Relaxed structures from a DFT study of Cl on O's site in a stack of monoclinic HfO2(010) between TiN(001) electrodes

They can include metastable forms and reference structures, such as a clean host or a free molecule. Learned potentials proposed many of the starting structures, and made any amorphous part.

A periodic cell (ClHf56N60O111Ti60), relaxed in r2SCAN:
288
Lattice="10.59 0 0 3.6134 10.0883 0 0.1023 0.1834 29.9502" pbc="T T T"
Ti 3.296 1.365 0.04
Ti 8.03 4.883 0.037
N 5.96 5.285 0.019
Ti 3.89 5.781 0.01
N 12.42 6.14 0.025
Ti 10.401 6.568 0.006
Ti 6.279 7.393 0.028
Ti 8.65 9.084 0.024
N 6.577 9.46 0.02
N 9.415 0.231 0.068
Ti 7.373 0.642 0.069
N 5.311 1.073 0.07
Ti 9.701 2.341 0.081
Ti 5.708 3.157 0.067
Ti 1.479 4.101 0.073
N 10.711 8.652 0.065
Ti 4.479 9.823 0.076
Ti 12.695 8.236 0.162
N 7.378 0.667 2.145
N 3.267 1.493 2.093
Ti 1.21 1.913 2.096
N 9.746 2.357 2.121
Ti 7.695 2.781 2.125
N 5.639 3.185 2.116
Ti 3.582 3.615 2.071
N 1.524 4.021 2.116
Ti 10.067 4.467 2.111
N 8.006 4.874 2.106
Ti 5.953 5.292 2.112
N 3.896 5.704 2.101
Ti 12.421 6.11 2.14
N 10.371 6.553 2.128
Ti 8.315 6.969 2.111
N 6.27 7.376 2.104
Ti 4.223 7.788 2.083
N 12.737 8.229 2.131
N 8.623 9.065 2.133
Ti 6.583 9.471 2.128
N 4.512 9.9 2.119
Ti 9.43 0.264 2.156
Ti 5.315 1.072 2.158
Ti 10.659 8.645 2.17
N 9.432 0.248 4.238
N 5.321 1.089 4.241
Ti 3.264 1.512 4.211
N 1.213 1.925 4.2
Ti 9.746 2.354 4.218
N 7.689 2.775 4.233
Ti 5.631 3.202 4.207
N 3.58 3.604 4.216
Ti 1.525 4.034 4.214
N 10.058 4.454 4.244
Ti 8.004 4.877 4.241
N 5.948 5.285 4.231
Ti 3.898 5.698 4.239
N 12.428 6.129 4.248
N 8.316 6.97 4.246
Ti 6.259 7.377 4.24
N 4.205 7.803 4.208
Ti 12.736 8.231 4.249
N 6.569 9.488 4.236
Ti 4.51 9.903 4.215
Ti 7.383 0.673 4.261
Ti 10.366 6.554 4.272
N 10.68 8.658 4.269
Ti 8.631 9.057 4.256
Ti 9.446 0.259 6.331
Ti 5.322 1.112 6.324
N 3.265 1.508 6.319
Ti 1.223 1.943 6.285
N 9.745 2.353 6.32
Ti 7.671 2.787 6.337
Ti 3.576 3.595 6.34
N 1.526 4.031 6.333
N 3.888 5.701 6.34
N 6.256 7.379 6.331
Ti 4.207 7.797 6.322
N 12.742 8.24 6.335
N 8.626 9.085 6.346
N 4.515 9.912 6.31
N 7.383 0.681 6.363
N 5.624 3.194 6.383
Ti 10.057 4.454 6.393
N 7.993 4.87 6.352
Ti 5.936 5.274 6.353
Ti 12.424 6.13 6.372
N 10.373 6.556 6.353
Ti 8.321 6.965 6.397
Ti 10.67 8.662 6.395
Ti 6.572 9.488 6.357
Ti 7.388 0.807 8.414
Ti 3.248 1.529 8.385
N 1.221 1.937 8.356
Ti 9.793 2.303 8.369
Ti 1.546 3.987 8.384
Ti 7.92 4.77 8.402
Ti 3.894 5.692 8.399
Ti 10.421 6.54 8.379
Ti 6.175 7.361 8.375
N 4.204 7.808 8.405
Ti 12.826 8.289 8.372
Ti 8.611 9.193 8.364
Ti 4.514 9.934 8.36
N 9.463 0.262 8.503
N 5.323 1.104 8.457
N 7.671 2.785 8.454
N 3.539 3.588 8.482
N 8.338 6.973 8.53
N 10.665 8.692 8.545
N 6.57 9.469 8.531
Ti 5.572 3.15 8.581
N 10.045 4.451 8.572
N 5.927 5.275 8.576
N 12.435 6.17 8.562
O 3.183 1.365 10.443
O 4.52 9.894 10.441
O 7.694 0.663 10.54
O 9.937 2.287 10.459
O 3.824 5.581 10.515
O 6.369 7.335 10.497
O 5.244 3.354 10.645
O 12.084 4.262 10.602
O 7.965 4.938 10.589
Hf 8.329 6.923 10.633
O 12.643 8.361 10.556
Hf 9.994 4.19 10.738
O 10.436 6.586 10.711
O 8.575 9.002 10.735
Hf 10.641 8.966 10.677
Hf 6.431 9.519 10.726
Hf 12.618 6.322 10.851
Hf 9.704 0.367 11.068
Hf 5.729 5.254 11.216
Hf 3.23 3.116 11.309
O 5.211 6.676 12.573
O 1.697 2.723 12.702
O 9.686 4.222 12.79
O 8.444 6.823 12.847
O 10.96 9.029 12.776
O 3.325 9.167 12.798
O 6.27 9.35 12.817
O 9.314 1.456 12.863
O 4.189 1.726 12.869
O 4.091 4.275 12.86
O 6.735 4.313 12.883
O 12.597 6.213 12.872
Hf 4.788 8.093 13.727
Hf 10.744 2.764 13.822
Hf 5.422 3.047 13.849
Hf 9.824 7.836 13.916
Hf 8.228 5.036 14.088
Hf 3.724 0.307 14.224
Hf 12.662 10.046 14.164
Hf 2.9 5.206 14.294
O 10.027 6.123 14.823
O 10.747 1.064 14.945
O 5.54 1.213 14.871
O 4.492 6.283 15.008
O 8.55 8.857 15.136
O 1.498 3.846 15.239
O 6.824 3.777 15.337
O 11.185 8.816 15.291
O 4.209 3.74 15.426
O 9.429 3.748 15.365
O 3.272 8.766 15.357
O 5.945 8.87 15.354
O 7.304 6.255 15.624
O 8.163 1.151 15.699
O 2.81 1.251 15.686
O 12.593 6.225 15.888
Hf 6.407 0.186 16.37
Hf 10.837 5.148 16.416
Hf 5.58 5.205 16.378
Hf 4.697 10.169 16.439
Hf 12.475 8.064 16.655
Hf 8.165 2.892 16.812
Hf 7.291 7.935 16.802
Hf 2.848 2.925 16.866
O 10.64 6.971 17.325
O 1.121 1.845 17.488
O 6.412 1.864 17.482
O 5.55 6.919 17.513
O 8.715 9.322 17.767
O 4.286 4.309 17.935
O 9.583 4.262 17.881
O 3.459 9.249 17.888
O 1.637 4.252 18.014
O 6.947 4.299 17.957
O 6.108 9.346 17.987
O 11.352 9.374 17.955
O 9.052 1.815 18.344
O 3.771 1.877 18.354
O 8.157 6.909 18.375
Cl 12.985 6.983 18.723
Hf 5.58 2.899 19.008
Hf 10.783 2.859 19.011
Hf 9.941 7.935 18.972
Hf 4.771 7.961 19.096
Hf 3.802 0.121 19.432
Hf 8.238 5.129 19.439
Hf 12.674 10.169 19.45
Hf 2.988 4.837 19.607
O 10.043 6.174 20.048
O 5.576 1.132 20.065
O 10.827 1.111 20.067
O 4.685 6.127 20.064
O 1.537 3.636 20.511
O 6.847 3.743 20.469
O 5.994 8.794 20.475
O 8.627 8.807 20.536
O 11.274 8.775 20.482
O 9.474 3.73 20.553
O 3.358 8.793 20.599
O 4.242 3.637 20.658
O 7.335 6.186 20.926
O 2.914 1.112 20.956
O 8.191 1.132 20.968
O 12.762 6.021 21.13
Hf 1.126 0.135 21.624
Hf 5.639 5.141 21.64
Hf 10.905 5.117 21.599
Hf 10.068 10.189 21.619
Hf 7.344 7.913 22.023
Hf 2.907 2.783 22.148
Hf 8.235 2.843 22.12
Hf 12.657 7.89 22.061
O 1.156 1.822 22.721
O 10.914 6.829 22.71
O 5.574 6.884 22.697
O 6.461 1.788 22.811
O 9.613 4.333 23.029
O 1.743 4.207 23.147
O 6.95 4.239 23.114
O 4.325 4.267 23.136
O 6.142 9.32 23.092
O 8.753 9.324 23.09
O 11.431 9.281 23.119
O 3.461 9.373 23.075
O 9.268 1.819 23.546
O 8.254 6.85 23.453
O 3.744 1.801 23.671
O 2.931 6.963 23.655
Hf 9.958 7.886 24.187
Hf 4.719 8.095 24.215
Hf 5.483 2.89 24.308
Hf 10.869 3.039 24.256
Hf 8.175 5.148 24.629
Hf 3.007 5.192 24.589
Hf 7.359 10.041 24.671
Hf 12.639 10.09 24.677
O 5.235 1.223 25.543
O 11.86 4.785 25.491
O 4.737 6.522 25.537
O 0.886 1.805 25.649
O 9.377 3.771 25.64
O 6.804 3.897 25.62
O 9.631 6.336 25.586
O 8.582 8.693 25.601
O 11.172 8.861 25.573
O 5.883 9.051 25.635
O 4.143 3.923 25.73
O 3.318 8.855 25.716
O 8.005 1.331 25.785
Hf 10.03 10.128 26.647
Hf 6.039 5.421 26.941
Hf 10.522 4.85 27.088
Hf 7.916 2.847 27.252
Hf 8.498 7.262 27.266
Hf 4.543 8.098 27.297
Hf 1.168 1.812 27.647
O 8.139 5.054 27.735
O 3.19 1.797 27.792
Hf 3.722 3.722 27.799
O 6.432 7.35 27.763
O 9.882 2.792 27.891
O 5.841 3.501 27.895
O 1.648 4.024 27.891
O 4.12 5.9 27.851
O 10.393 6.654 27.931
O 4.507 9.978 27.943
O 8.901 9.154 27.986
O 7.342 1.063 28.069
N 4.279 7.982 29.728
N 1.289 2.055 29.893
N 7.81 2.968 29.891
N 3.689 3.777 29.901
N 10.167 4.648 29.935
N 8.419 7.149 29.865

A periodic cell (ClHf56N60O111Ti60), relaxed in r2SCAN:
288
Lattice="10.59 0 0 3.6134 10.0883 0 0.1023 0.1834 29.9502" pbc="T T T"
Ti 3.291 1.355 0.04
Ti 8.025 4.876 0.037
N 5.955 5.276 0.018
Ti 3.885 5.771 0.012
N 12.415 6.132 0.023
Ti 10.397 6.561 0.004
Ti 6.273 7.385 0.027
Ti 8.645 9.076 0.028
N 6.571 9.451 0.018
N 9.411 0.224 0.068
Ti 7.37 0.634 0.072
N 5.306 1.065 0.067
Ti 9.696 2.333 0.08
Ti 5.704 3.148 0.067
Ti 1.474 4.094 0.073
N 10.706 8.644 0.062
Ti 4.474 9.817 0.077
Ti 12.69 8.229 0.161
N 7.375 0.66 2.144
N 3.263 1.486 2.092
Ti 1.207 1.906 2.095
N 9.743 2.35 2.119
Ti 7.692 2.775 2.122
N 5.636 3.178 2.115
Ti 3.579 3.608 2.07
N 1.52 4.014 2.115
Ti 10.064 4.461 2.108
N 8.003 4.867 2.104
Ti 5.95 5.285 2.111
N 3.893 5.697 2.1
Ti 12.418 6.103 2.138
N 10.367 6.546 2.126
Ti 8.311 6.961 2.109
N 6.267 7.369 2.103
Ti 4.22 7.78 2.08
N 12.734 8.222 2.129
N 8.619 9.058 2.133
Ti 6.579 9.464 2.126
N 4.509 9.893 2.118
Ti 9.427 0.258 2.156
Ti 5.312 1.065 2.155
Ti 10.655 8.638 2.167
N 9.43 0.242 4.235
N 5.32 1.084 4.239
Ti 3.262 1.506 4.209
N 1.211 1.919 4.198
Ti 9.744 2.348 4.216
N 7.687 2.769 4.231
Ti 5.63 3.196 4.204
N 3.578 3.598 4.215
Ti 1.523 4.028 4.212
N 10.056 4.448 4.241
Ti 8.003 4.87 4.238
N 5.946 5.279 4.229
Ti 3.896 5.692 4.237
N 12.426 6.123 4.245
N 8.314 6.964 4.244
Ti 6.258 7.371 4.239
N 4.203 7.797 4.205
Ti 12.734 8.225 4.246
N 6.568 9.482 4.233
Ti 4.509 9.897 4.212
Ti 7.381 0.667 4.258
Ti 10.364 6.548 4.269
N 10.678 8.652 4.266
Ti 8.629 9.051 4.253
Ti 9.446 0.254 6.325
Ti 5.322 1.107 6.322
N 3.265 1.503 6.316
Ti 1.223 1.938 6.282
N 9.744 2.349 6.317
Ti 7.671 2.783 6.335
Ti 3.576 3.589 6.338
N 1.526 4.026 6.33
N 7.993 4.865 6.35
N 3.888 5.696 6.336
N 10.373 6.551 6.349
N 6.256 7.375 6.328
Ti 4.207 7.792 6.319
N 12.741 8.235 6.331
N 8.626 9.081 6.344
N 4.515 9.907 6.307
N 7.383 0.677 6.359
N 5.624 3.19 6.381
Ti 10.057 4.449 6.39
Ti 5.937 5.269 6.35
Ti 12.424 6.125 6.367
Ti 8.322 6.96 6.393
Ti 10.67 8.658 6.392
Ti 6.573 9.483 6.354
Ti 7.391 0.804 8.41
Ti 3.249 1.525 8.382
N 1.221 1.932 8.352
Ti 9.793 2.295 8.367
Ti 1.545 3.982 8.38
Ti 7.924 4.766 8.401
Ti 3.893 5.687 8.393
Ti 10.425 6.536 8.374
Ti 6.177 7.356 8.371
N 4.205 7.803 8.402
Ti 12.827 8.288 8.367
Ti 8.613 9.189 8.362
Ti 4.511 9.931 8.357
N 9.462 0.258 8.489
N 5.324 1.101 8.454
N 7.673 2.782 8.451
N 3.54 3.582 8.482
N 8.343 6.97 8.524
N 10.668 8.691 8.541
N 6.57 9.465 8.526
Ti 5.575 3.147 8.584
N 10.048 4.446 8.569
N 5.929 5.273 8.575
N 12.436 6.166 8.556
O 3.183 1.362 10.434
O 4.516 9.896 10.435
O 7.704 0.666 10.537
O 9.937 2.28 10.461
O 3.815 5.567 10.498
O 6.38 7.331 10.492
O 12.65 8.36 10.549
O 5.256 3.357 10.64
O 12.084 4.257 10.604
O 7.98 4.935 10.584
Hf 8.34 6.921 10.63
Hf 9.999 4.181 10.738
O 10.445 6.588 10.693
O 8.582 9.001 10.732
Hf 10.649 8.97 10.67
Hf 6.428 9.519 10.72
Hf 12.617 6.323 10.847
Hf 9.705 0.364 11.093
Hf 5.719 5.272 11.207
Hf 3.234 3.121 11.294
O 5.162 6.706 12.531
O 1.72 2.692 12.711
O 4.213 1.739 12.822
O 9.741 4.216 12.796
O 4.09 4.289 12.835
O 8.506 6.811 12.827
O 11.009 9.039 12.769
O 3.327 9.183 12.79
O 6.264 9.363 12.805
O 9.33 1.457 12.892
O 6.745 4.356 12.871
O 12.569 6.218 12.864
Hf 4.773 8.106 13.721
Hf 10.774 2.739 13.841
Hf 5.437 3.057 13.8
Hf 9.878 7.841 13.893
Hf 8.277 5.027 14.07
Hf 3.719 0.351 14.185
Hf 12.687 10.034 14.201
Hf 2.9 5.233 14.29
O 5.554 1.232 14.835
O 10.031 6.161 14.88
O 10.781 1.033 14.961
O 4.522 6.262 14.959
O 8.551 8.88 15.033
O 1.526 3.854 15.246
O 6.857 3.761 15.303
O 3.275 8.699 15.334
O 11.174 8.832 15.321
O 5.951 8.884 15.334
O 4.222 3.731 15.378
O 9.47 3.748 15.381
O 7.372 6.242 15.551
O 8.179 1.166 15.721
O 2.848 1.254 15.696
O 12.584 6.267 15.865
Hf 5.61 5.163 16.299
Hf 6.405 0.226 16.358
Hf 10.889 5.174 16.427
Hf 4.68 10.147 16.513
Hf 7.32 7.986 16.612
Hf 12.473 8.114 16.74
Hf 2.867 2.943 16.836
Hf 8.181 2.903 16.814
O 5.653 6.883 17.319
O 1.138 1.879 17.488
O 6.393 1.905 17.468
O 10.756 6.93 17.509
O 8.719 9.288 17.689
O 13.761 9.608 17.704
O 4.309 4.302 17.892
O 9.587 4.337 17.9
O 1.66 4.301 18
O 6.952 4.33 17.968
O 6.149 9.247 18.008
O 11.258 9.386 18.003
O 3.775 1.889 18.334
O 8.999 1.937 18.413
O 7.939 6.987 18.454
Cl 3.109 7.132 18.552
Hf 5.563 2.931 19.007
Hf 10.795 2.875 19.005
Hf 9.904 7.994 19.009
Hf 5.905 7.302 19.248
Hf 3.76 0.177 19.421
Hf 12.676 10.176 19.426
Hf 8.283 5.055 19.45
Hf 2.956 4.912 19.575
O 5.55 1.155 20.056
O 10.814 1.173 20.064
O 4.758 5.937 20.117
O 9.917 6.217 20.112
O 1.516 3.69 20.5
O 6.858 3.779 20.498
O 11.197 8.776 20.482
O 8.565 8.852 20.54
O 4.186 3.619 20.648
O 9.475 3.747 20.581
O 5.96 8.812 20.551
O 7.156 6.332 20.739
O 13.783 8.961 20.711
O 2.858 1.124 20.928
O 8.144 1.156 20.973
O 12.681 6.134 20.973
Hf 10.897 5.143 21.6
Hf 4.664 10.21 21.59
Hf 10.046 10.219 21.613
Hf 5.628 5.056 21.744
Hf 12.637 7.936 22.049
Hf 2.879 2.772 22.134
Hf 8.249 2.814 22.145
Hf 7.335 7.974 22.095
O 1.129 1.835 22.707
O 10.925 6.825 22.742
O 5.613 6.853 22.739
O 6.441 1.803 22.828
O 9.629 4.325 23.039
O 1.753 4.237 23.121
O 6.985 4.239 23.12
O 6.128 9.323 23.127
O 8.737 9.329 23.106
O 11.415 9.302 23.125
O 4.324 4.241 23.163
O 3.47 9.389 23.154
O 8.285 6.807 23.392
O 9.267 1.811 23.57
O 2.966 6.932 23.585
O 3.725 1.789 23.671
Hf 9.953 7.891 24.185
Hf 4.705 8.079 24.226
Hf 10.881 3.041 24.25
Hf 5.462 2.855 24.35
Hf 8.184 5.142 24.643
Hf 3.001 5.2 24.599
Hf 7.316 10.05 24.716
Hf 12.635 10.08 24.694
O 11.85 4.78 25.483
O 4.705 6.497 25.542
O 5.201 1.217 25.576
O 0.889 1.797 25.646
O 9.375 3.764 25.643
O 6.795 3.896 25.62
O 9.622 6.34 25.585
O 8.555 8.684 25.595
O 11.158 8.853 25.579
O 4.119 3.903 25.733
O 3.284 8.81 25.745
O 5.853 9.039 25.665
O 7.973 1.331 25.78
Hf 10.021 10.117 26.658
Hf 6.029 5.415 26.943
Hf 10.516 4.843 27.093
Hf 7.908 2.84 27.257
Hf 8.487 7.254 27.269
Hf 4.523 8.089 27.315
Hf 1.16 1.804 27.647
O 8.134 5.048 27.73
O 3.182 1.784 27.791
Hf 3.715 3.711 27.805
O 6.421 7.337 27.765
O 9.875 2.782 27.89
O 5.835 3.492 27.891
O 1.642 4.017 27.887
O 4.113 5.883 27.857
O 10.385 6.649 27.929
O 4.49 9.974 27.945
O 8.889 9.145 27.986
O 7.343 1.05 28.07
N 4.274 7.974 29.725
N 1.285 2.048 29.892
N 7.805 2.961 29.886
N 3.684 3.767 29.903
N 10.163 4.641 29.929
N 8.414 7.141 29.863

A periodic cell (ClHf56N60O111Ti60), relaxed in HSE06:
288
Lattice="10.59 0 0 3.6134 10.0883 0 0.1023 0.1834 29.9502" pbc="T T T"
N 10.063 4.47 0.001
Ti 3.904 5.81 0.037
N 12.416 6.141 0.048
Ti 10.396 6.566 0.023
N 6.577 9.464 0.046
N 9.415 0.228 0.099
Ti 7.368 0.641 0.087
N 5.304 1.07 0.095
Ti 3.302 1.344 0.069
Ti 9.679 2.337 0.118
Ti 5.726 3.164 0.105
Ti 12.059 4.125 0.112
Ti 8.039 4.889 0.073
N 5.957 5.286 0.058
Ti 6.269 7.391 0.067
N 10.712 8.648 0.096
Ti 8.657 9.078 0.056
Ti 4.476 9.797 0.103
Ti 12.693 8.233 0.205
N 3.268 1.491 2.099
Ti 1.219 1.917 2.116
N 9.748 2.356 2.134
Ti 7.693 2.785 2.13
N 5.637 3.186 2.126
Ti 3.579 3.621 2.084
N 1.525 4.016 2.13
Ti 10.074 4.47 2.115
N 8.005 4.873 2.123
Ti 5.955 5.291 2.137
N 3.898 5.7 2.115
N 10.372 6.552 2.14
Ti 8.312 6.968 2.13
N 6.275 7.372 2.127
Ti 4.232 7.783 2.067
N 8.619 9.063 2.146
N 4.511 9.902 2.131
Ti 9.425 0.27 2.178
N 7.379 0.664 2.152
Ti 5.31 1.068 2.18
Ti 12.418 6.096 2.156
N 12.735 8.23 2.151
Ti 10.645 8.638 2.186
Ti 6.596 9.466 2.151
N 9.434 0.245 4.232
N 5.324 1.086 4.238
Ti 3.257 1.516 4.211
N 1.213 1.921 4.198
Ti 9.747 2.349 4.208
N 7.693 2.77 4.235
Ti 5.641 3.213 4.191
N 3.583 3.6 4.212
Ti 1.519 4.039 4.196
N 10.059 4.45 4.244
N 5.948 5.282 4.227
N 12.43 6.127 4.246
N 8.316 6.967 4.246
N 4.205 7.8 4.212
N 6.57 9.487 4.234
Ti 4.492 9.889 4.221
Ti 7.404 0.677 4.278
Ti 8.011 4.869 4.251
Ti 3.9 5.7 4.255
Ti 10.368 6.544 4.295
Ti 6.248 7.363 4.251
Ti 12.742 8.23 4.252
N 10.681 8.658 4.266
Ti 8.64 9.043 4.251
Ti 9.446 0.254 6.309
N 7.386 0.673 6.349
Ti 5.32 1.105 6.295
N 3.266 1.504 6.306
Ti 1.236 1.952 6.254
N 9.749 2.349 6.304
Ti 7.669 2.784 6.327
Ti 3.576 3.595 6.319
N 1.531 4.023 6.315
N 7.996 4.866 6.336
Ti 5.94 5.271 6.333
N 3.888 5.699 6.324
N 10.373 6.553 6.331
N 6.258 7.372 6.316
Ti 4.212 7.782 6.319
N 12.742 8.237 6.319
N 8.63 9.082 6.325
Ti 6.595 9.477 6.344
N 4.521 9.909 6.297
N 5.625 3.191 6.369
Ti 10.068 4.459 6.396
Ti 12.414 6.121 6.359
Ti 8.328 6.964 6.382
Ti 10.651 8.65 6.385
N 1.227 1.939 8.326
Ti 9.809 2.279 8.339
Ti 10.429 6.525 8.338
Ti 6.159 7.359 8.339
Ti 12.855 8.303 8.336
Ti 8.608 9.205 8.334
Ti 4.515 9.939 8.325
Ti 7.397 0.82 8.373
N 5.328 1.094 8.429
Ti 3.254 1.539 8.356
N 7.674 2.778 8.436
Ti 1.552 3.96 8.357
Ti 7.904 4.739 8.367
Ti 3.905 5.667 8.362
N 4.205 7.803 8.393
N 9.464 0.255 8.475
N 3.536 3.585 8.456
N 5.929 5.272 8.546
N 12.435 6.164 8.536
N 8.347 6.966 8.501
N 10.667 8.681 8.515
N 6.574 9.464 8.507
Ti 5.56 3.146 8.558
N 10.047 4.441 8.551
O 3.184 1.361 10.414
O 9.939 2.276 10.424
O 4.525 9.893 10.407
O 7.707 0.65 10.507
O 3.83 5.585 10.481
O 6.375 7.327 10.467
O 12.642 8.354 10.527
O 5.234 3.358 10.612
O 12.089 4.249 10.573
O 7.968 4.933 10.561
Hf 8.333 6.912 10.588
Hf 10.645 8.96 10.638
Hf 9.994 4.178 10.705
O 10.436 6.579 10.675
O 8.577 8.988 10.693
Hf 6.435 9.512 10.693
Hf 12.621 6.312 10.811
Hf 9.709 0.358 11.042
Hf 5.722 5.252 11.196
Hf 3.23 3.1 11.305
O 5.218 6.676 12.556
O 1.698 2.732 12.7
O 10.937 9.012 12.745
O 9.337 1.448 12.842
O 9.682 4.212 12.769
O 4.093 4.27 12.845
O 12.603 6.188 12.835
O 8.458 6.819 12.828
O 3.324 9.159 12.791
O 6.276 9.352 12.8
O 4.194 1.726 12.859
O 6.731 4.303 12.87
Hf 4.796 8.09 13.71
Hf 10.742 2.771 13.811
Hf 5.416 3.052 13.847
Hf 9.82 7.839 13.905
Hf 8.228 5.04 14.065
Hf 3.715 0.312 14.216
Hf 12.676 10.057 14.157
Hf 2.896 5.208 14.276
O 10.011 6.127 14.822
O 10.732 1.076 14.948
O 5.517 1.223 14.88
O 4.484 6.29 14.996
O 8.548 8.866 15.125
O 1.493 3.854 15.236
O 6.816 3.789 15.331
O 11.187 8.828 15.275
O 5.943 8.881 15.345
O 4.2 3.755 15.419
O 9.421 3.756 15.352
O 3.271 8.782 15.358
O 7.289 6.262 15.612
O 8.145 1.161 15.681
O 2.795 1.258 15.677
O 12.581 6.233 15.865
Hf 6.406 0.192 16.363
Hf 5.577 5.214 16.37
Hf 10.835 5.153 16.405
Hf 4.697 10.175 16.437
Hf 12.468 8.065 16.645
Hf 8.16 2.896 16.805
Hf 7.287 7.935 16.797
Hf 2.846 2.925 16.865
O 10.653 6.972 17.327
O 1.129 1.844 17.496
O 6.422 1.862 17.488
O 5.553 6.921 17.513
O 8.717 9.317 17.764
O 4.286 4.303 17.937
O 9.584 4.258 17.874
O 3.462 9.245 17.889
O 11.354 9.37 17.946
O 1.64 4.248 18.016
O 6.948 4.294 17.955
O 6.109 9.34 17.985
O 9.061 1.815 18.333
O 3.78 1.876 18.348
O 8.165 6.907 18.365
Cl 12.992 6.987 18.716
Hf 5.578 2.897 19.009
Hf 10.779 2.859 19.013
Hf 9.938 7.934 18.97
Hf 4.771 7.961 19.099
Hf 3.802 0.125 19.435
Hf 8.238 5.132 19.437
Hf 12.675 10.172 19.447
Hf 2.986 4.841 19.61
O 5.565 1.135 20.075
O 10.814 1.116 20.078
O 4.674 6.129 20.073
O 10.031 6.177 20.054
O 1.532 3.644 20.517
O 6.842 3.751 20.472
O 5.99 8.802 20.479
O 8.622 8.813 20.537
O 11.271 8.784 20.478
O 9.469 3.738 20.553
O 3.354 8.798 20.597
O 4.237 3.644 20.664
O 7.324 6.188 20.922
O 2.902 1.117 20.954
O 8.185 1.134 20.969
O 12.747 6.026 21.12
Hf 1.124 0.138 21.629
Hf 5.641 5.138 21.648
Hf 10.902 5.119 21.605
Hf 10.07 10.192 21.625
Hf 7.341 7.907 22.028
Hf 8.237 2.838 22.133
Hf 12.654 7.887 22.064
Hf 2.903 2.781 22.158
O 1.164 1.817 22.739
O 10.922 6.827 22.721
O 5.586 6.88 22.71
O 6.472 1.785 22.825
O 9.617 4.317 23.033
O 6.953 4.233 23.127
O 4.328 4.258 23.149
O 6.141 9.314 23.096
O 8.753 9.314 23.096
O 11.429 9.273 23.122
O 3.459 9.363 23.076
O 1.745 4.203 23.164
O 8.265 6.844 23.455
O 9.273 1.815 23.566
O 2.943 6.956 23.649
O 3.756 1.797 23.674
Hf 9.955 7.883 24.198
Hf 4.715 8.094 24.223
Hf 5.483 2.887 24.326
Hf 10.872 3.038 24.278
Hf 3.011 5.193 24.604
Hf 8.175 5.151 24.648
Hf 7.365 10.037 24.673
Hf 12.629 10.088 24.688
O 11.872 4.803 25.514
O 5.232 1.217 25.555
O 6.813 3.886 25.64
O 9.624 6.34 25.605
O 4.717 6.541 25.565
O 8.589 8.7 25.616
O 11.166 8.866 25.578
O 5.886 9.05 25.639
O 0.916 1.85 25.69
O 9.386 3.78 25.658
O 3.324 8.869 25.719
O 8.009 1.32 25.82
O 4.157 3.939 25.753
Hf 10.027 10.126 26.667
Hf 6.039 5.417 26.951
Hf 10.528 4.849 27.107
Hf 7.916 2.849 27.285
Hf 8.495 7.259 27.285
Hf 4.558 8.108 27.306
Hf 1.169 1.821 27.697
O 3.191 1.809 27.849
Hf 3.721 3.734 27.841
O 8.132 5.053 27.759
O 6.432 7.346 27.782
O 9.881 2.799 27.919
O 5.839 3.514 27.924
O 1.647 4.027 27.922
O 4.133 5.901 27.882
O 10.383 6.65 27.959
O 8.91 9.143 28.011
O 4.514 9.979 27.969
O 7.329 1.066 28.097
N 4.275 7.984 29.75
N 1.287 2.054 29.925
N 7.81 2.967 29.908
N 3.687 3.782 29.93
N 8.422 7.146 29.9
